Relaxed point defects in GeW3Ni12 (P4/mmm)

Each is one defect in a periodic cell, named by the atoms that it adds and removes. Nearby atoms may have rearranged, and its site needn't be the most stable one. Unless it was free, the lattice is the bulk crystal's, which may come from another functional.

One interstitial C atom (CGe4Ni48W12), relaxed in r2SCAN with the lattice free:
65
Lattice="10.0857 -0.0439 0 -0.0439 10.0857 0 -5.0209 -5.0209 7.2993" pbc="T T T"
Ge 0.019 0.016 0.004
Ni 3.784 3.781 1.73
Ni -1.249 -1.251 1.832
Ni 1.264 -1.257 1.828
Ni 3.792 -1.273 1.825
Ni 1.248 1.246 1.807
Ni 3.803 1.216 1.797
Ni 6.318 1.199 1.794
Ni -1.254 1.261 1.828
Ni 6.322 3.73 1.81
Ni -1.27 3.789 1.825
Ni 1.219 3.801 1.797
Ni 1.202 6.316 1.794
Ni 3.733 6.32 1.81
Ni 6.283 6.281 1.815
Ni 8.791 6.272 1.828
Ni 6.274 8.789 1.828
Ni -2.499 -2.501 3.645
W 0.013 -2.518 3.645
Ni 2.538 -2.475 3.645
Ni 5.052 -0.079 3.645
W -2.515 0.011 3.645
Ni -0.003 -0.005 3.645
W 2.527 0.008 3.645
Ni 2.442 2.44 3.645
W 5.162 2.369 3.645
Ni -2.473 2.535 3.645
W 0.01 2.525 3.645
C 3.765 3.763 3.645
Ni -0.077 5.049 3.645
W 7.529 5.011 3.645
Ni 5.087 5.085 3.645
W 2.371 5.159 3.645
W 5.014 7.527 3.645
Ni -3.758 -3.761 5.474
Ni 1.245 -3.77 5.495
Ni 3.777 -3.766 5.479
Ni -3.768 -1.253 5.462
Ni -1.249 -1.251 5.457
Ni 1.264 -1.257 5.461
Ni 3.792 -1.273 5.464
Ni -3.768 1.243 5.495
Ni 1.248 1.246 5.482
Ni 3.803 1.216 5.493
Ni -1.254 1.261 5.461
Ni -3.763 3.774 5.479
Ni -1.27 3.789 5.464
Ni 1.219 3.801 5.493
Ni -1.294 6.316 5.462
Ni 3.784 3.781 5.559
W -2.516 -2.518 7.296
Ni 0.012 -2.505 7.298
W 2.539 -2.528 7.294
Ni 5.052 -2.542 7.29
Ni -2.503 0.009 7.298
Ge 0.019 0.016 7.285
Ni 2.526 -0.015 7.298
Ge 5.04 -0.027 7.294
W -2.526 2.537 7.294
Ni -0.013 2.523 7.298
W 2.505 2.503 7.292
Ni 5.033 2.516 7.29
Ni -2.539 5.05 7.29
Ge -0.025 5.037 7.294
Ni 2.518 5.03 7.29
